Relaxed crystal structures

YCu26 (Fm-3m), relaxed in r2SCAN:
{"group": "Fm-3m", "cell": {"a": 10.916}, "sites": [["Y", "4a", 0, 0, 0], ["Cu", "24e", 0.3324, 0, 0], ["Cu", "32f", 0.3335, 0.3335, 0.3335], ["Cu", "48h", 0, 0.1724, 0.1724]]}

Cu26Pb (Fm-3m), relaxed in r2SCAN:
{"group": "Fm-3m", "cell": {"a": 10.896}, "sites": [["Cu", "24e", 0.3344, 0, 0], ["Cu", "32f", 0.3333, 0.3333, 0.3333], ["Cu", "48h", 0, 0.1721, 0.1721], ["Pb", "4a", 0, 0, 0]]}

Cu26Pb (Fm-3m), relaxed in PBEsol:
{"group": "Fm-3m", "cell": {"a": 10.85}, "sites": [["Cu", "24e", 0.3343, 0, 0], ["Cu", "32f", 0.3333, 0.3333, 0.3333], ["Cu", "48h", 0, 0.1719, 0.1719], ["Pb", "4a", 0, 0, 0]]}

YCu26 (Fm-3m), relaxed in PBEsol:
{"group": "Fm-3m", "cell": {"a": 10.866}, "sites": [["Y", "4a", 0, 0, 0], ["Cu", "24e", 0.3327, 0, 0], ["Cu", "32f", 0.3335, 0.3335, 0.3335], ["Cu", "48h", 0, 0.1721, 0.1721]]}

TaCu26 (Fm-3m), relaxed in r2SCAN:
{"group": "Fm-3m", "cell": {"a": 10.825}, "sites": [["Ta", "4a", 0, 0, 0], ["Cu", "24e", 0.3334, 0, 0], ["Cu", "32f", 0.3335, 0.3335, 0.3335], ["Cu", "48h", 0, 0.1689, 0.1689]]}

YCu31 (Pm-3m), no spin, relaxed in r2SCAN:
{"group": "Pm-3m", "cell": {"a": 7.259}, "sites": [["Y", "1a", 0, 0, 0], ["Cu", "1b", 0.5, 0.5, 0.5], ["Cu", "3c", 0, 0.5, 0.5], ["Cu", "3d", 0.5, 0, 0], ["Cu", "12i", 0, 0.2625, 0.2625], ["Cu", "12j", 0.5, 0.2528, 0.2528]]}

Cu26Sb (Fm-3m), relaxed in r2SCAN:
{"group": "Fm-3m", "cell": {"a": 10.865}, "sites": [["Cu", "24e", 0.3348, 0, 0], ["Cu", "32f", 0.3334, 0.3334, 0.3334], ["Cu", "48h", 0, 0.1709, 0.1709], ["Sb", "4a", 0, 0, 0]]}

Cu26Au (Fm-3m), relaxed in r2SCAN:
{"group": "Fm-3m", "cell": {"a": 10.806}, "sites": [["Cu", "24e", 0.3337, 0, 0], ["Cu", "32f", 0.3334, 0.3334, 0.3334], ["Cu", "48h", 0, 0.1698, 0.1698], ["Au", "4a", 0, 0, 0]]}

MgCu26 (Fm-3m), relaxed in r2SCAN:
{"group": "Fm-3m", "cell": {"a": 10.787}, "sites": [["Mg", "4a", 0, 0, 0], ["Cu", "24e", 0.3329, 0, 0], ["Cu", "32f", 0.3333, 0.3333, 0.3333], ["Cu", "48h", 0, 0.1688, 0.1688]]}

PtCu26 (Fm-3m), relaxed in r2SCAN:
{"group": "Fm-3m", "cell": {"a": 10.784}, "sites": [["Pt", "4a", 0, 0, 0], ["Cu", "24e", 0.3337, 0, 0], ["Cu", "32f", 0.3335, 0.3335, 0.3335], ["Cu", "48h", 0, 0.1689, 0.1689]]}

RhCu26 (Fm-3m), relaxed in r2SCAN:
{"group": "Fm-3m", "cell": {"a": 10.764}, "sites": [["Rh", "4a", 0, 0, 0], ["Cu", "24e", 0.3334, 0, 0], ["Cu", "32f", 0.3334, 0.3334, 0.3334], ["Cu", "48h", 0, 0.1681, 0.1681]]}
